Relaxed structures: Fd-3m La2Zr2O7(110) on Pm-3m LaAlO3(110)

1 cell of La2Zr2O7(110) on 4 of LaAlO3(110), with [1-10] along [001]; the film is strained by −1.0% and −1.0% in the plane and +0.9% along its normal. The learned potential PET-MAD placed the film on the substrate, for up to three pairs of terminations. DFT then relaxed up to 6 Å on each side of the interface, with the rest of the substrate held and the rest of the film rigid, and the same atoms of each slab alone.

The interface (28 Al, 48 La, 154 O and 20 Zr atoms), relaxed in r2SCAN+rVV10:
250
Lattice="7.5497 0 0 0 10.6769 0 0 0 51.84" pbc="T T F"
O 1.888 4.324 6.663
O 5.663 4.324 6.663
O 1.888 9.662 6.663
O 5.663 9.662 6.663
O 0.001 2.528 7.564
O 3.776 2.528 7.564
La 0.001 5.275 7.628
La 3.776 5.275 7.628
O 0.001 7.867 7.564
O 3.776 7.867 7.564
La 0.001 10.613 7.628
La 3.776 10.613 7.628
Al 1.889 2.824 7.737
Al 5.664 2.824 7.737
Al 1.889 8.163 7.737
Al 5.664 8.163 7.737
O 1.889 1.278 8.872
O 5.664 1.278 8.872
O 1.889 6.617 8.872
O 5.664 6.617 8.872
O 1.887 3.895 9.189
O 5.662 3.895 9.189
O 1.887 9.234 9.189
O 5.662 9.234 9.189
O 0 0.019 10.348
Al 1.888 0.003 10.347
O 3.775 0.019 10.348
Al 5.663 0.003 10.347
Al 1.888 5.342 10.347
Al 5.663 5.342 10.347
O 0 5.357 10.348
O 3.775 5.357 10.348
La 3.773 2.647 10.373
La 7.548 2.647 10.373
La 3.773 7.986 10.373
La 7.548 7.986 10.373
O 1.888 1.38 11.641
O 5.663 1.38 11.641
O 1.888 6.718 11.641
O 5.663 6.718 11.641
O 1.89 4.064 11.756
O 5.664 4.064 11.756
O 1.89 9.403 11.756
O 5.664 9.403 11.756
La 0 0 13.023
La 3.775 0 13.023
O 0 2.669 13.023
Al 1.887 2.669 13.023
O 3.775 2.669 13.023
Al 5.662 2.669 13.023
La 0 5.338 13.023
La 3.775 5.338 13.023
O 0 8.008 13.023
Al 1.887 8.008 13.023
O 3.775 8.008 13.023
Al 5.662 8.008 13.023
O 1.887 1.335 14.358
O 5.662 1.335 14.358
O 1.887 4.004 14.358
O 5.662 4.004 14.358
O 1.887 6.673 14.358
O 5.662 6.673 14.358
O 1.887 9.342 14.358
O 5.662 9.342 14.358
O 0 0 15.693
Al 1.887 0 15.693
O 3.775 0 15.693
Al 5.662 0 15.693
La 0 2.669 15.693
La 3.775 2.669 15.693
O 0 5.338 15.693
Al 1.887 5.338 15.693
O 3.775 5.338 15.693
Al 5.662 5.338 15.693
La 0 8.008 15.693
La 3.775 8.008 15.693
O 1.887 1.335 17.027
O 5.662 1.335 17.027
O 1.887 4.004 17.027
O 5.662 4.004 17.027
O 1.887 6.673 17.027
O 5.662 6.673 17.027
O 1.887 9.342 17.027
O 5.662 9.342 17.027
La 0 0 18.362
La 3.775 0 18.362
O 0 2.669 18.362
Al 1.887 2.669 18.362
O 3.775 2.669 18.362
Al 5.662 2.669 18.362
La 0 5.338 18.362
La 3.775 5.338 18.362
O 0 8.008 18.362
Al 1.887 8.008 18.362
O 3.775 8.008 18.362
Al 5.662 8.008 18.362
O 1.889 4.025 19.667
O 5.659 4.012 19.679
O 1.856 6.689 19.697
O 5.694 6.676 19.683
O 1.891 9.389 19.662
O 5.658 9.37 19.684
O 1.819 1.375 19.769
O 5.733 1.362 19.759
O 3.777 0.148 20.982
La 0.001 2.698 21.017
La 3.777 2.704 21.033
Al 1.899 5.344 21.04
Al 5.649 5.347 21.041
O 7.548 5.296 21.047
O 3.774 5.369 20.962
La 3.779 7.943 21.024
La 7.542 7.97 21.007
Al 1.914 10.666 21.046
Al 5.638 10.668 21.052
O 0.001 10.603 21.152
O 1.932 3.934 22.274
O 5.624 3.962 22.3
O 5.665 6.699 22.332
O 2.084 9.298 22.293
O 5.46 9.327 22.337
O 1.865 6.667 22.357
O 1.87 1.244 22.576
O 5.692 1.267 22.561
O 7.543 8.273 23.498
La 0.008 0.002 23.649
Al 1.859 8.03 23.631
O 0.01 2.556 23.725
Al 1.9 2.802 23.666
Al 5.665 2.796 23.666
Al 5.662 8.019 23.677
La 3.785 10.648 23.713
O 3.778 2.501 23.766
La 0.017 5.315 23.787
O 3.767 7.858 23.881
La 3.805 5.302 24.046
O 1.876 4.072 24.947
O 1.994 9.542 24.929
O 5.691 4.021 24.97
O 5.99 6.713 24.961
O 1.616 6.833 25.014
O 5.539 9.473 25.011
Zr 3.544 8.038 26.072
La 7.491 8.095 26.148
O 3.769 6.097 26.347
O 3.781 0.274 27.113
O 7.53 10.339 27.224
La 1.874 4.845 27.292
La 5.752 4.824 27.258
O 2.05 8.374 27.367
O 4.839 8.386 27.605
O 0.071 3.349 27.668
O 7.53 6.377 27.734
O 3.814 3.777 27.797
Zr 5.617 10.434 27.91
Zr 1.995 10.47 27.867
O 1.746 1.28 29.197
O 5.894 1.277 29.191
O 2.465 9.468 29.533
Zr 0.101 2.614 29.556
O 5.828 9.34 29.588
La 3.882 2.745 29.739
La 0.231 7.643 29.722
Zr 4.038 7.987 29.691
O 1.623 3.939 30.023
O 6.135 3.91 30.012
O 2.519 6.65 30.017
O 5.483 6.638 30.062
O 3.974 1.259 31.59
O 0.199 1.726 31.589
O 3.973 4.376 31.593
Zr 2.086 5.25 31.588
Zr 5.86 5.246 31.589
O 0.198 6.12 31.585
O 3.972 8.774 31.588
O 0.198 9.24 31.588
La 2.085 10.589 31.589
La 5.86 10.586 31.59
O 1.769 3.919 33.187
O 6.178 3.919 33.187
O 2.402 6.577 33.188
O 5.544 6.58 33.185
Zr 0.2 2.58 33.513
La 3.973 2.58 33.514
La 0.198 7.917 33.512
Zr 3.972 7.918 33.512
O 1.769 1.239 33.839
O 6.182 1.236 33.839
O 2.4 9.26 33.835
O 5.544 9.257 33.838
O 3.973 0.781 35.432
O 0.197 3.436 35.435
O 3.973 3.901 35.436
La 2.085 5.248 35.437
La 5.86 5.251 35.436
O 0.199 6.597 35.437
O 3.974 7.064 35.436
O 0.199 9.714 35.44
Zr 2.086 10.585 35.436
Zr 5.861 10.588 35.436
O 1.769 1.242 37.032
O 6.177 1.239 37.035
O 2.403 9.258 37.035
O 5.544 9.258 37.035
Zr 0.197 2.579 37.359
La 3.973 2.579 37.359
La 0.198 7.918 37.361
Zr 3.975 7.919 37.36
O 1.769 3.919 37.686
O 6.175 3.921 37.682
O 2.407 6.574 37.686
O 5.543 6.578 37.687
O 3.974 1.259 39.284
O 0.199 1.726 39.284
O 3.973 4.376 39.287
Zr 2.086 5.25 39.283
Zr 5.86 5.246 39.283
O 0.198 6.12 39.28
O 3.972 8.774 39.283
O 0.198 9.24 39.283
La 2.085 10.589 39.284
La 5.86 10.586 39.284
O 1.757 3.915 40.83
O 6.188 3.918 40.833
O 5.555 6.599 40.85
O 2.39 6.597 40.854
La 0.197 7.774 41.093
Zr 3.973 7.856 41.135
Zr 0.2 2.64 41.324
La 3.971 2.602 41.327
O 2.372 9.222 41.521
O 5.571 9.222 41.522
O 1.764 1.254 41.605
O 6.184 1.252 41.604
O 3.977 7.041 43.047
Zr 2.183 10.47 43.049
Zr 5.763 10.474 43.046
O 0.197 3.712 43.118
O 3.971 4.049 43.072
O 3.973 0.755 43.155
La 2.056 5.236 43.211
La 5.89 5.235 43.203
O 0.197 6.867 43.165
O 0.199 10.097 43.451
O 2.505 9.252 44.646
O 5.449 9.25 44.645
Zr 3.974 7.721 44.885
La 0.192 8.11 45.004
O 2.276 6.606 45.215
O 5.678 6.607 45.219

The strained slab of Fd-3m La2Zr2O7(110) alone (20 La, 70 O and 20 Zr atoms), relaxed in r2SCAN+rVV10:
110
Lattice="7.5497 0 0 0 10.6769 0 0 0 33.6" pbc="T T F"
O 2.271 6.628 7.02
O 5.689 6.631 7.021
La 0.202 8.105 7.234
Zr 3.979 7.725 7.344
O 2.505 9.262 7.585
O 5.455 9.262 7.585
O 0.204 10.11 8.772
La 2.065 5.239 9.027
La 5.894 5.238 9.028
O 3.979 0.768 9.068
O 0.205 3.698 9.111
O 3.98 4.038 9.139
O 0.204 6.837 9.076
O 3.98 7.048 9.18
Zr 2.189 10.489 9.18
Zr 5.77 10.49 9.18
O 1.777 1.258 10.639
O 6.182 1.258 10.64
O 2.373 9.226 10.7
O 5.586 9.226 10.701
Zr 0.205 2.644 10.911
La 3.979 2.613 10.915
La 0.205 7.797 11.135
Zr 3.98 7.865 11.099
O 1.766 3.928 11.391
O 6.192 3.928 11.389
O 2.402 6.604 11.38
O 5.557 6.604 11.379
O 0.204 6.129 12.949
O 3.98 1.268 12.953
O 0.205 1.735 12.953
O 3.98 4.385 12.956
Zr 2.092 5.259 12.952
Zr 5.867 5.256 12.952
O 3.978 8.783 12.952
O 0.204 9.249 12.952
La 2.091 10.598 12.953
La 5.866 10.596 12.953
O 5.551 6.589 14.549
O 1.776 3.928 14.551
O 6.184 3.928 14.551
O 2.408 6.587 14.552
Zr 0.206 2.59 14.877
La 3.98 2.589 14.878
La 0.204 7.927 14.875
Zr 3.978 7.927 14.875
O 1.775 1.248 15.203
O 6.188 1.245 15.202
O 2.407 9.269 15.199
O 5.55 9.267 15.202
O 3.979 0.791 16.796
O 0.204 3.445 16.799
O 3.979 3.911 16.8
La 2.091 5.257 16.801
La 5.866 5.26 16.8
O 0.205 6.606 16.801
O 3.98 7.073 16.8
O 0.205 9.724 16.804
Zr 2.092 10.594 16.8
Zr 5.867 10.597 16.8
O 6.183 1.248 18.399
O 1.776 1.251 18.396
O 2.409 9.267 18.398
O 5.551 9.267 18.399
Zr 0.203 2.589 18.723
La 3.979 2.588 18.723
La 0.205 7.927 18.725
Zr 3.981 7.928 18.724
O 1.775 3.928 19.049
O 6.181 3.931 19.046
O 2.414 6.584 19.05
O 5.55 6.587 19.051
O 3.98 1.268 20.648
O 0.205 1.735 20.648
Zr 2.092 5.259 20.647
Zr 5.867 5.256 20.647
O 0.204 6.129 20.643
O 3.978 8.783 20.646
O 0.204 9.249 20.647
La 2.091 10.598 20.648
La 5.866 10.596 20.648
O 3.98 4.385 20.651
O 1.764 3.924 22.194
O 6.194 3.927 22.197
O 2.396 6.607 22.218
O 5.561 6.608 22.213
La 0.203 7.783 22.457
Zr 3.979 7.865 22.499
Zr 0.206 2.65 22.687
La 3.977 2.611 22.691
O 2.378 9.232 22.885
O 5.578 9.231 22.886
O 1.77 1.263 22.968
O 6.19 1.262 22.968
O 3.978 4.058 24.436
O 3.983 7.051 24.411
Zr 2.19 10.479 24.413
Zr 5.769 10.484 24.41
O 3.979 0.764 24.519
O 0.204 3.721 24.482
O 0.203 6.876 24.529
La 2.062 5.245 24.575
La 5.896 5.244 24.567
O 0.206 10.107 24.815
O 2.511 9.261 26.009
O 5.455 9.26 26.009
Zr 3.98 7.73 26.249
La 0.198 8.119 26.368
O 2.282 6.615 26.579
O 5.684 6.616 26.583
